Relaxed structures from a DFT study of interstitial H near the interface of Si3N4 on Si(001)

They can include metastable forms and reference structures, such as a clean host or a free molecule. Learned potentials proposed many of the starting structures, and made any amorphous part.

A periodic cell (H19N72Si163, net moment 1 μB), relaxed in r2SCAN:
254
Lattice="11.5491 0 0 0 11.5491 0 0.5542 0.4135 28.1478" pbc="T T T"
N 6.861 3.533 0.02
N 11.396 5.027 0.08
Si 6.569 8.953 0.056
N 6.557 10.642 0.12
H 0.121 5.98 0.288
N 4.041 3.934 0.469
N 4.16 0.22 0.573
Si 9.716 0.457 0.808
Si 9.924 4.554 0.979
Si 9.72 8.468 0.98
Si 2.481 3.462 1.15
Si 5.647 3.798 1.217
Si 2.55 11.519 1.239
Si 2.815 7.725 1.323
Si 5.647 11.415 1.418
Si 5.21 7.829 1.543
Si 9.968 2.369 2.222
Si 2.125 5.664 2.342
Si 9.767 6.387 2.374
Si 5.887 5.806 2.51
Si 9.63 10.205 2.488
Si 5.993 1.917 2.579
Si 2.161 9.635 2.572
Si 2.264 1.804 2.703
Si 5.716 9.673 2.928
Si 8.035 2.16 3.726
Si 0.182 6.051 3.699
Si 0.2 2.145 3.79
Si 7.873 6.047 3.772
Si 0.099 9.88 3.768
Si 3.964 5.769 3.885
Si 7.823 9.844 3.954
Si 4.142 1.929 4.052
Si 3.837 9.729 4.216
Si 0.18 4.105 5.112
Si 7.926 4.075 5.119
Si 0.164 7.92 5.142
Si 0.162 0.219 5.195
Si 7.889 0.267 5.226
Si 7.849 7.882 5.243
Si 4.041 3.924 5.301
Si 3.943 7.695 5.318
Si 4 0.118 5.487
Si 9.825 4.053 6.517
Si 9.805 0.172 6.598
Si 2.058 4.025 6.565
Si 6.014 4.027 6.56
Si 2.015 7.838 6.615
Si 5.923 7.831 6.597
Si 9.806 7.851 6.552
Si 2.009 0.194 6.687
Si 6.004 0.181 6.68
Si 9.806 2.142 7.912
Si 9.805 5.942 7.934
Si 9.798 9.762 7.942
Si 2.035 2.145 7.985
Si 5.969 2.14 7.976
Si 2.048 5.924 7.962
Si 5.96 5.925 7.958
Si 2.059 9.76 7.971
Si 5.961 9.75 7.966
Si 4.002 2.144 9.296
Si 7.903 2.14 9.311
Si 11.68 2.14 9.346
Si 4.002 5.946 9.288
Si 7.879 5.94 9.31
Si 11.702 5.924 9.337
Si 7.874 9.73 9.327
Si 11.705 9.738 9.345
Si 4.009 9.763 9.302
Si 4.008 0.172 10.593
Si 7.878 0.169 10.593
Si 11.703 0.164 10.624
Si 3.992 4.059 10.683
Si 7.872 4.054 10.711
Si 11.706 4.051 10.74
Si 4.005 7.837 10.699
Si 7.86 7.814 10.733
Si 11.715 7.812 10.742
Si 5.941 0.203 11.916
Si 2.092 0.189 11.952
Si 5.912 4.073 12.039
Si 9.781 11.657 11.958
Si 2.1 4.07 12.092
Si 9.785 4.061 12.085
Si 2.104 7.823 12.114
Si 5.911 7.817 12.093
Si 9.783 7.775 12.098
Si 9.784 2.044 13.255
Si 2.133 2.089 13.343
Si 5.874 2.108 13.301
Si 9.779 9.746 13.35
Si 2.064 9.843 13.329
Si 5.968 9.852 13.276
Si 5.875 5.902 13.549
Si 2.126 5.925 13.594
Si 9.785 5.912 13.58
Si 7.839 2 14.53
Si 11.71 1.993 14.575
Si 4.037 10.001 14.572
Si 7.851 9.726 14.682
Si 11.694 9.77 14.709
Si 4.014 2.163 14.777
Si 7.799 5.844 14.919
Si 11.743 5.923 14.979
Si 4.015 5.92 15.106
Si 7.84 11.704 15.934
Si 4.099 8.203 15.981
Si 11.632 11.709 16.025
Si 4.01 0.26 16.121
Si 7.845 3.736 16.063
Si 11.692 3.771 16.062
Si 7.752 7.859 16.161
Si 11.814 7.973 16.248
Si 4.002 3.791 16.531
H 9.602 9.807 17.16
Si 9.675 0.673 17.294
Si 9.774 3.134 17.255
Si 9.72 8.315 17.319
Si 2.326 8.665 17.392
Si 1.997 11.749 17.383
Si 6.018 11.683 17.394
Si 5.881 8.518 17.471
Si 1.834 3.181 17.603
Si 6.154 3.202 17.629
H 1.421 5.359 18.226
N 6.048 10.118 18.202
N 2.115 10.23 18.283
N 6.268 1.541 18.459
N 1.646 1.623 18.479
N 2.704 7.406 18.568
N 5.612 7.354 18.744
N 9.77 4.005 18.848
H 6.333 6.639 18.8
N 6.614 4.333 18.936
N 1.305 4.551 18.855
H 6.79 10.082 18.912
H 11.556 7.205 18.962
Si 4.141 6.817 19.415
Si 9.945 11.196 19.428
N 3.966 5.079 19.455
N 11.14 9.919 19.479
Si 1.323 7.399 19.607
Si 9.816 8.75 19.621
Si 8.189 4.078 19.657
Si 11.25 4.279 19.732
Si 1.256 10.174 19.814
Si 0.817 1.402 20.048
N 10.703 0.931 20.233
Si 6.413 1.682 20.212
Si 5.346 4.29 20.184
N 8.761 10.121 20.151
Si 2.455 4.881 20.338
H 10.07 1.706 20.399
N 7.822 2.629 20.605
N 0.59 3.024 20.598
N 1.64 8.765 20.607
N 5.098 2.697 20.703
N 1.723 6.335 20.834
N 1.61 11.568 20.818
H 4.022 10.282 20.869
N 9.291 7.785 20.986
H 6.149 8.684 21.022
N 8.384 5.064 21.066
N 10.936 5.096 21.238
N 4.147 7.163 21.191
N 6.005 0.564 21.51
H 6.522 5.784 21.576
Si 2.589 7.729 21.566
Si 8.358 9.238 21.613
N 5.779 5.101 21.65
Si 9.572 6.177 21.673
N 6.631 9.223 21.74
N 3.099 4.376 21.852
N 3.999 10.397 21.884
Si 11.283 3.525 22.024
Si 8.313 3.6 21.975
Si 4.904 1.795 22.168
Si 4.304 5.71 22.231
Si 2.669 11.474 22.247
N 9.817 2.804 22.345
Si 5.712 10.575 22.299
N 3.19 1.575 22.384
H 11.612 8.792 22.532
H 11.042 11.559 22.798
Si 2.528 3.097 22.868
N 11.321 7.977 23.061
N 2.428 8.067 23.148
N 0.837 3.038 23.195
N 8.976 9.544 23.239
N 9.292 6.423 23.409
N 8.015 3.808 23.684
N 8.241 0.949 23.841
N 5.46 2.043 23.82
Si 9.827 8.089 23.839
N 2.109 10.83 23.814
N 10.906 11.522 23.808
Si 9.13 2.415 23.874
N 4.233 5.944 23.927
Si 1.11 7.43 23.958
N 6.067 10.827 24.004
N 1.362 5.785 24.099
H 4.456 7.923 24.245
Si 9.242 11.085 24.182
Si 2.684 9.244 24.344
Si 6.607 0.887 24.445
N 3.09 3.529 24.399
Si 8.401 5.324 24.474
H 0.611 5.274 24.558
N 4.322 8.823 24.694
Si 11.998 2.743 24.829
Si 2.835 5.208 24.76
Si 0.809 11.536 24.78
N 7.053 6.296 24.883
N 10.294 2.515 25.047
Si 5.508 5.637 25.032
Si 4.483 2.794 25.084
N 1.415 8.434 25.348
Si 5.579 9.769 25.293
N 1.309 1.485 25.52
N 10.104 8.397 25.56
N 5.249 4.138 25.802
N 11.958 4.08 25.893
N 8.817 10.841 25.853
N 9.122 4.876 26.001
N 6.59 1.012 26.186
Si 10.315 3.716 26.241
N 11.89 10.717 26.152
N 3.937 1.723 26.314
N 6.994 8.84 26.273
Si 11.668 9.039 26.278
Si 6.783 7.079 26.445
Si 8.825 9.228 26.358
N 2.821 5.348 26.494
N 4.758 10.579 26.517
N 5.207 6.52 26.574
Si 2.316 1.715 26.939
Si 5.05 0.63 27.005
H 4.07 10.027 27.012
Si 8.012 11.941 27.036
Si 4.449 5.067 27.083
Si 1.422 4.573 27.161
H 10.27 3.238 27.618
Si 8.593 5.078 27.677
N 7.813 6.584 27.678
Si 12.002 11.08 27.834
N 9.048 1.329 27.897
N 2.067 3.18 27.929
H 2.99 8.323 28.038
N 11.608 9.249 28.037
N 2.044 11.882 27.988
H 7.755 2.978 28.117
H 8.399 7.312 28.077
N 8.849 9.007 28.066

A periodic cell (H19N72Si163, charge -1), relaxed in r2SCAN:
254
Lattice="11.5491 0 0 0 11.5491 0 0.5542 0.4135 28.1478" pbc="T T T"
N 6.863 3.529 0.024
Si 6.562 8.945 0.037
N 11.403 5.023 0.088
N 6.56 10.633 0.117
H 0.119 5.983 0.273
N 4.04 3.929 0.461
N 4.162 0.218 0.569
Si 9.716 0.454 0.79
Si 9.923 4.561 0.977
Si 9.717 8.463 0.97
Si 2.483 3.456 1.141
Si 5.643 3.799 1.211
Si 2.554 11.515 1.236
Si 2.823 7.728 1.325
Si 5.653 11.414 1.406
Si 5.217 7.836 1.546
Si 9.972 2.371 2.209
Si 2.133 5.668 2.341
Si 9.774 6.392 2.375
Si 5.891 5.811 2.506
Si 9.636 10.206 2.477
Si 5.999 1.919 2.572
Si 2.174 9.639 2.577
Si 2.275 1.806 2.701
Si 5.726 9.682 2.927
Si 8.044 2.172 3.72
Si 0.194 6.069 3.698
Si 0.21 2.163 3.777
Si 7.879 6.059 3.771
Si 0.108 9.895 3.761
Si 3.974 5.782 3.887
Si 7.834 9.859 3.952
Si 4.154 1.941 4.05
Si 3.852 9.745 4.219
Si 0.195 4.122 5.104
Si 7.941 4.089 5.115
Si 0.179 7.941 5.139
Si 0.182 0.242 5.179
Si 7.907 0.283 5.222
Si 7.864 7.898 5.24
Si 4.058 3.938 5.299
Si 3.962 7.713 5.319
Si 4.019 0.136 5.489
Si 9.843 4.079 6.513
Si 9.834 0.205 6.585
Si 2.074 4.049 6.561
Si 6.032 4.047 6.558
Si 2.033 7.866 6.613
Si 5.944 7.856 6.6
Si 9.824 7.879 6.551
Si 2.026 0.223 6.68
Si 6.026 0.205 6.679
Si 9.834 2.17 7.91
Si 9.832 5.97 7.934
Si 9.837 9.803 7.933
Si 2.054 2.171 7.983
Si 5.994 2.164 7.979
Si 5.984 5.949 7.957
Si 2.069 5.951 7.958
Si 2.084 9.794 7.969
Si 5.991 9.779 7.97
Si 4.024 2.178 9.292
Si 7.933 2.174 9.308
Si 4.025 5.98 9.284
Si 7.907 5.975 9.306
Si 11.729 5.955 9.341
Si 0.188 9.771 9.349
Si 4.036 9.806 9.3
Si 7.921 9.791 9.313
Si 11.705 2.175 9.351
Si 4.027 0.214 10.599
Si 7.897 0.219 10.609
Si 11.726 0.2 10.628
Si 4.019 4.092 10.678
Si 7.909 4.086 10.704
Si 11.744 4.084 10.749
Si 0.216 7.845 10.748
Si 4.042 7.88 10.688
Si 7.93 7.879 10.691
Si 5.952 0.289 11.938
Si 2.111 0.229 11.962
Si 5.947 4.13 12.022
Si 5.989 7.921 12.025
Si 9.806 11.697 11.97
Si 2.141 4.11 12.107
Si 9.821 4.091 12.092
Si 2.157 7.843 12.131
Si 9.829 7.801 12.095
Si 9.804 2.081 13.277
Si 5.852 2.197 13.341
Si 9.801 9.771 13.346
Si 2.092 9.876 13.332
Si 5.978 9.926 13.277
Si 2.142 2.126 13.361
Si 5.99 6.025 13.432
Si 9.872 5.938 13.592
Si 2.253 5.954 13.625
Si 7.841 2.051 14.533
Si 11.723 2.035 14.609
Si 4.049 10.091 14.596
Si 7.867 9.766 14.674
Si 11.713 9.772 14.702
Si 3.979 2.28 14.843
Si 7.856 5.875 14.874
Si 11.838 5.897 14.993
Si 4.249 5.975 15.026
Si 4.142 8.244 15.935
Si 7.84 11.744 15.928
Si 11.628 11.711 16.011
Si 7.857 3.783 16.07
Si 11.777 3.78 16.141
Si 7.767 7.879 16.129
Si 3.971 0.343 16.159
Si 11.854 7.958 16.228
Si 3.87 3.915 16.628
H 2.741 4.969 16.782
H 9.629 9.778 17.141
Si 9.681 0.69 17.292
Si 9.801 3.171 17.265
Si 9.746 8.284 17.284
Si 2.368 8.641 17.383
Si 1.943 11.73 17.433
Si 6.006 11.72 17.384
Si 5.897 8.544 17.457
Si 6.129 3.25 17.624
Si 1.842 3.13 17.804
N 6.066 10.146 18.176
N 2.098 10.188 18.274
N 6.272 1.562 18.453
N 2.77 7.405 18.549
N 1.484 1.495 18.558
N 5.652 7.385 18.74
H 6.375 6.67 18.782
N 9.805 3.978 18.878
H 11.586 7.131 18.881
H 6.811 10.113 18.884
N 6.655 4.332 18.951
N 1.347 4.42 18.979
N 4.029 5.086 19.441
Si 4.181 6.819 19.402
N 11.107 9.869 19.445
Si 9.89 11.126 19.414
Si 1.351 7.29 19.531
Si 9.808 8.678 19.594
Si 8.229 4.047 19.67
Si 11.334 4.187 19.77
Si 1.223 10.104 19.801
Si 0.688 1.274 20.119
N 8.708 10.022 20.091
Si 6.41 1.675 20.205
Si 5.38 4.288 20.188
Si 2.479 4.856 20.253
N 10.58 0.775 20.367
H 9.968 1.557 20.574
N 7.816 2.605 20.623
N 1.602 8.684 20.556
N 5.101 2.693 20.703
N 0.443 2.847 20.686
N 1.746 6.292 20.81
H 3.986 10.21 20.881
N 1.547 11.466 20.863
N 9.301 7.732 20.984
H 6.126 8.657 21.021
N 8.392 5.029 21.091
N 4.151 7.152 21.187
N 10.955 5.034 21.278
N 5.984 0.542 21.497
Si 2.566 7.687 21.528
H 6.51 5.785 21.607
Si 8.342 9.184 21.585
N 5.784 5.082 21.675
Si 9.602 6.122 21.678
N 6.615 9.191 21.74
N 3.089 4.346 21.815
N 3.984 10.369 21.891
Si 8.281 3.575 22.001
Si 4.876 1.774 22.146
Si 11.232 3.462 22.059
Si 4.281 5.68 22.207
Si 2.644 11.439 22.24
Si 5.698 10.552 22.282
N 3.161 1.546 22.363
N 9.763 2.766 22.404
H 11.595 8.724 22.456
Si 2.496 3.081 22.833
H 11.026 11.549 22.798
N 11.308 7.955 23.052
N 2.41 8.055 23.116
N 0.812 3.022 23.229
N 8.963 9.521 23.221
N 9.289 6.398 23.417
N 7.971 3.796 23.721
N 5.435 2.013 23.809
Si 9.816 8.068 23.822
N 2.106 10.816 23.827
N 10.894 11.505 23.81
N 8.217 0.925 23.856
Si 9.087 2.403 23.917
N 4.214 5.926 23.915
Si 1.102 7.41 23.934
N 6.049 10.802 23.997
N 1.353 5.767 24.09
H 4.441 7.904 24.237
Si 9.228 11.063 24.167
Si 2.669 9.221 24.32
Si 6.582 0.862 24.434
N 3.077 3.506 24.374
H 0.588 5.248 24.51
Si 8.386 5.315 24.476
Si 2.822 5.18 24.739
N 4.302 8.798 24.699
Si 11.973 2.721 24.847
Si 0.8 11.519 24.775
N 7.039 6.291 24.884
Si 5.492 5.624 25.012
N 10.264 2.492 25.085
Si 4.465 2.778 25.061
N 1.405 8.407 25.333
Si 5.556 9.754 25.282
N 1.288 1.466 25.539
N 10.097 8.38 25.551
N 5.238 4.122 25.787
N 8.812 10.822 25.849
N 11.94 4.064 25.908
N 9.114 4.881 26.011
N 11.889 10.694 26.149
N 6.577 0.993 26.18
N 3.925 1.716 26.311
Si 10.298 3.712 26.253
N 6.983 8.828 26.281
Si 11.664 9.016 26.263
Si 8.822 9.211 26.349
Si 6.764 7.064 26.44
N 2.812 5.321 26.482
N 4.752 10.564 26.521
N 5.19 6.504 26.567
Si 2.307 1.703 26.938
Si 5.039 0.62 26.995
H 4.035 10.026 26.99
Si 8.006 11.927 27.02
Si 4.441 5.047 27.064
Si 1.415 4.562 27.157
H 10.246 3.258 27.64
Si 8.586 5.082 27.678
N 7.787 6.578 27.688
Si 12.002 11.062 27.824
N 9.038 1.318 27.89
N 2.059 3.17 27.938
H 2.996 8.33 28.043
N 11.607 9.232 28.032
N 2.042 11.87 27.995
H 7.753 2.974 28.115
H 8.379 7.309 28.071
N 8.844 8.993 28.061

A periodic cell (H19N72Si163, charge -1), relaxed in r2SCAN:
254
Lattice="11.5491 0 0 0 11.5491 0 0.5542 0.4135 28.1478" pbc="T T T"
N 6.866 3.532 0.024
Si 6.57 8.949 0.035
N 11.408 5.025 0.087
N 6.565 10.637 0.117
H 0.116 5.988 0.267
N 4.043 3.931 0.464
N 4.164 0.224 0.569
Si 9.72 0.457 0.79
Si 9.93 4.557 0.975
Si 9.725 8.469 0.964
Si 2.483 3.458 1.139
Si 5.647 3.799 1.211
Si 2.554 11.519 1.23
Si 2.823 7.725 1.321
Si 5.654 11.414 1.406
Si 5.219 7.835 1.539
Si 9.974 2.369 2.211
Si 2.131 5.665 2.339
Si 9.777 6.391 2.37
Si 5.892 5.81 2.504
Si 9.638 10.206 2.476
Si 5.999 1.918 2.572
Si 2.171 9.638 2.57
Si 2.27 1.805 2.699
Si 5.724 9.678 2.923
Si 8.043 2.165 3.718
Si 0.191 6.06 3.697
Si 0.206 2.151 3.784
Si 7.881 6.053 3.766
Si 0.106 9.886 3.762
Si 3.972 5.777 3.883
Si 7.833 9.85 3.946
Si 4.15 1.934 4.047
Si 3.847 9.738 4.213
Si 0.189 4.112 5.106
Si 7.937 4.082 5.111
Si 0.174 7.93 5.139
Si 0.172 0.227 5.189
Si 7.903 0.274 5.216
Si 7.861 7.89 5.236
Si 4.053 3.931 5.295
Si 3.956 7.705 5.315
Si 4.011 0.127 5.485
Si 9.834 4.064 6.514
Si 9.816 0.185 6.595
Si 2.07 4.035 6.56
Si 6.027 4.036 6.554
Si 5.939 7.845 6.594
Si 2.029 7.853 6.612
Si 9.817 7.865 6.551
Si 2.02 0.208 6.682
Si 6.022 0.194 6.669
Si 9.82 2.155 7.913
Si 9.82 5.955 7.934
Si 9.814 9.777 7.948
Si 5.987 2.149 7.97
Si 2.046 2.157 7.983
Si 2.062 5.937 7.956
Si 5.977 5.937 7.952
Si 2.074 9.776 7.972
Si 5.983 9.77 7.96
Si 4.021 2.157 9.285
Si 7.915 2.155 9.312
Si 11.694 2.156 9.347
Si 11.719 5.938 9.335
Si 4.019 5.962 9.279
Si 7.894 5.955 9.31
Si 4.035 9.792 9.291
Si 7.89 9.755 9.331
Si 11.723 9.758 9.351
Si 4.02 0.194 10.596
Si 7.904 0.193 10.606
Si 11.722 0.186 10.633
Si 4.013 4.07 10.669
Si 7.891 4.069 10.711
Si 11.724 4.066 10.74
Si 7.877 7.835 10.726
Si 11.735 7.828 10.739
Si 4.034 7.865 10.676
Si 5.957 0.226 11.919
Si 2.11 0.233 11.967
Si 5.925 4.083 12.04
Si 9.807 11.699 11.981
Si 2.13 4.078 12.081
Si 9.805 4.072 12.089
Si 5.927 7.83 12.093
Si 9.796 7.802 12.092
Si 2.145 7.859 12.091
Si 5.892 2.125 13.315
Si 9.849 2.077 13.3
Si 9.807 9.772 13.349
Si 2.078 9.872 13.322
Si 5.981 9.869 13.273
Si 2.119 2.126 13.377
Si 2.177 5.955 13.536
Si 5.901 5.911 13.559
Si 9.82 5.936 13.56
Si 7.868 2.019 14.526
Si 4.05 10.021 14.569
Si 11.736 2.188 14.684
Si 7.869 9.731 14.67
Si 11.715 9.819 14.716
Si 4.025 2.19 14.782
Si 7.837 5.831 14.917
Si 11.809 5.967 14.885
Si 4.03 5.922 15.098
Si 7.85 11.71 15.914
Si 11.652 0.237 15.989
Si 4.128 8.215 15.969
Si 4.012 0.279 16.124
Si 7.863 3.722 16.092
Si 7.789 7.856 16.139
Si 11.859 7.982 16.203
Si 11.625 4.047 16.297
Si 3.986 3.789 16.57
H 9.616 9.76 17.145
Si 9.679 0.64 17.281
Si 9.75 3.067 17.322
Si 9.769 8.269 17.294
H 11.249 5.193 17.379
Si 2.358 8.668 17.39
Si 6.029 11.693 17.379
Si 1.981 11.782 17.392
Si 5.921 8.521 17.455
Si 6.161 3.212 17.64
Si 1.808 3.31 17.743
N 6.08 10.124 18.173
N 2.103 10.238 18.252
N 6.271 1.538 18.456
N 1.629 1.622 18.483
N 2.785 7.431 18.554
N 5.674 7.374 18.74
H 6.395 6.659 18.798
N 9.777 3.887 18.919
H 11.602 7.172 18.914
H 6.821 10.089 18.884
N 6.654 4.312 18.953
N 1.409 4.487 18.998
Si 4.199 6.835 19.411
Si 9.928 11.129 19.393
N 4.046 5.107 19.457
N 11.134 9.867 19.456
Si 1.372 7.322 19.552
Si 9.83 8.684 19.604
Si 8.224 4.021 19.682
Si 11.338 4.247 19.719
Si 1.249 10.138 19.788
Si 0.776 1.355 20.039
N 8.744 10.048 20.107
N 10.662 0.844 20.227
Si 6.403 1.672 20.213
Si 5.384 4.29 20.195
Si 2.505 4.889 20.286
H 10.047 1.64 20.353
N 7.799 2.596 20.65
N 0.485 2.907 20.644
N 1.655 8.731 20.557
N 5.091 2.693 20.696
N 1.776 6.332 20.837
N 1.589 11.525 20.809
H 3.998 10.229 20.878
N 9.298 7.741 20.985
H 6.126 8.65 21.045
N 8.39 5.028 21.091
N 10.959 5.065 21.246
N 4.187 7.176 21.196
N 5.981 0.549 21.505
Si 2.606 7.727 21.534
H 6.544 5.762 21.615
Si 8.352 9.198 21.586
N 5.798 5.081 21.683
Si 9.598 6.128 21.668
N 6.625 9.208 21.738
N 3.115 4.372 21.834
N 3.986 10.381 21.889
Si 11.248 3.483 22.02
Si 8.288 3.576 22.005
Si 4.88 1.788 22.152
Si 4.307 5.702 22.218
Si 2.651 11.465 22.223
Si 5.701 10.561 22.288
N 3.169 1.567 22.371
N 9.784 2.782 22.388
H 11.604 8.746 22.459
Si 2.508 3.103 22.837
H 11.03 11.569 22.791
N 11.321 7.972 23.049
N 2.428 8.075 23.122
N 0.821 3.046 23.206
N 8.97 9.529 23.223
N 9.301 6.403 23.413
N 7.991 3.797 23.724
N 5.444 2.028 23.811
Si 9.826 8.074 23.817
N 2.103 10.832 23.808
N 10.897 11.519 23.801
N 8.228 0.937 23.852
Si 9.113 2.408 23.904
N 4.231 5.944 23.925
Si 1.116 7.428 23.929
N 6.057 10.816 24
N 1.368 5.786 24.09
Si 9.233 11.071 24.165
H 4.441 7.915 24.252
Si 2.677 9.245 24.319
Si 6.593 0.877 24.434
N 3.081 3.522 24.382
H 0.601 5.267 24.504
Si 8.403 5.318 24.476
Si 2.834 5.199 24.743
N 4.31 8.816 24.703
Si 11.989 2.741 24.828
Si 0.803 11.535 24.766
N 7.054 6.293 24.889
Si 5.507 5.631 25.021
N 10.284 2.501 25.076
Si 4.471 2.79 25.064
N 1.415 8.427 25.33
Si 5.567 9.765 25.285
N 1.298 1.481 25.525
N 10.105 8.388 25.548
N 5.246 4.13 25.793
N 8.818 10.831 25.846
N 11.954 4.079 25.897
N 9.127 4.882 26.013
N 11.89 10.71 26.14
N 6.585 1.004 26.181
Si 10.316 3.716 26.248
N 3.932 1.723 26.309
N 6.993 8.834 26.28
Si 11.67 9.031 26.256
Si 8.829 9.219 26.346
Si 6.78 7.069 26.444
N 2.821 5.337 26.486
N 4.762 10.573 26.524
N 5.206 6.51 26.575
Si 2.312 1.712 26.929
Si 5.046 0.63 26.995
H 4.045 10.034 26.991
Si 8.011 11.934 27.02
Si 4.448 5.056 27.069
Si 1.423 4.571 27.152
H 10.276 3.258 27.635
Si 8.594 5.081 27.678
N 7.803 6.582 27.691
Si 12.005 11.073 27.817
N 9.043 1.326 27.89
N 2.064 3.177 27.931
H 2.995 8.323 28.038
N 11.612 9.244 28.024
N 2.045 11.879 27.987
H 7.756 2.977 28.113
H 8.398 7.312 28.072
N 8.852 9.001 28.058
